Relaxed structures: Ti5Ge3O

One point defect at a time was put into Ti5Ge3O: O vacancy; Ge vacancy. The perfect cell has 36 atoms. Its lattice was held, and the atoms relaxed.

A neutral O vacancy in Ti5Ge3O (P63/mcm), 36-atom cell, relaxed in r2SCAN:
{"group": "P-31m", "cell": {"a": 7.499, "c": 10.422}, "sites": [["Ge", "6k", 0, 0.3972, 0.8772], ["Ge", "6k", 0, 0.4041, 0.3752], ["O", "1b", 0, 0, 0.5], ["O", "2e", 0, 0, 0.2424], ["Ti", "2c", "1/3", "2/3", 0], ["Ti", "2d", "1/3", "2/3", 0.5], ["Ti", "4h", "1/3", "2/3", 0.2492], ["Ti", "6k", 0, 0.2357, 0.6259], ["Ti", "6k", 0, 0.2393, 0.1269]]}

A neutral O vacancy in Ti5Ge3O (P63/mcm), 36-atom cell, relaxed in PBEsol:
{"group": "P-31m", "cell": {"a": 7.449, "c": 10.342}, "sites": [["Ge", "6k", 0, 0.3976, 0.8771], ["Ge", "6k", 0, 0.4047, 0.3753], ["O", "1b", 0, 0, 0.5], ["O", "2e", 0, 0, 0.2419], ["Ti", "2c", "1/3", "2/3", 0], ["Ti", "2d", "1/3", "2/3", 0.5], ["Ti", "4h", "1/3", "2/3", 0.2493], ["Ti", "6k", 0, 0.2339, 0.6262], ["Ti", "6k", 0, 0.2389, 0.1269]]}

A neutral Ge vacancy in Ti5Ge3O (P63/mcm), 36-atom cell, relaxed in r2SCAN:
{"group": "Amm2", "cell": {"a": 10.422, "b": 12.989, "c": 7.499}, "sites": [["Ge", "2a", 0, 0, 0.5974], ["Ge", "4c", 0.2528, 0, 0.4021], ["Ge", "4d", 0, 0.2022, 0.2038], ["Ge", "4e", 0.5, 0.203, 0.2017], ["Ge", "8f", 0.2548, 0.2028, 0.7999], ["O", "4c", 0.1251, 0, 0.0018], ["O", "4c", 0.3763, 0, 0.989], ["Ti", "2a", 0, 0, 0.2389], ["Ti", "2b", 0.5, 0, 0.2242], ["Ti", "4c", 0.2445, 0, 0.7652], ["Ti", "4d", 0, 0.1185, 0.8834], ["Ti", "4e", 0.5, 0.1171, 0.8826], ["Ti", "8f", 0.1263, 0.1667, 0.5014], ["Ti", "8f", 0.2483, 0.1183, 0.1164], ["Ti", "8f", 0.377, 0.1584, 0.5036]]}

A neutral Ge vacancy in Ti5Ge3O (P63/mcm), 36-atom cell, relaxed in PBEsol:
{"group": "Amm2", "cell": {"a": 10.342, "b": 12.902, "c": 7.449}, "sites": [["Ge", "2b", 0.5, 0, 0.5969], ["Ge", "4c", 0.2487, 0, 0.4021], ["Ge", "4d", 0, 0.2034, 0.2018], ["Ge", "4e", 0.5, 0.2024, 0.2041], ["Ge", "8f", 0.2448, 0.2031, 0.7996], ["O", "4c", 0.1244, 0, 0.9903], ["O", "4c", 0.3752, 0, 0.0014], ["Ti", "2a", 0, 0, 0.2237], ["Ti", "2b", 0.5, 0, 0.237], ["Ti", "4c", 0.256, 0, 0.7661], ["Ti", "4d", 0, 0.1162, 0.8832], ["Ti", "4e", 0.5, 0.1178, 0.8842], ["Ti", "8f", 0.1226, 0.1579, 0.5035], ["Ti", "8f", 0.2515, 0.1174, 0.1155], ["Ti", "8f", 0.3735, 0.1669, 0.5016]]}
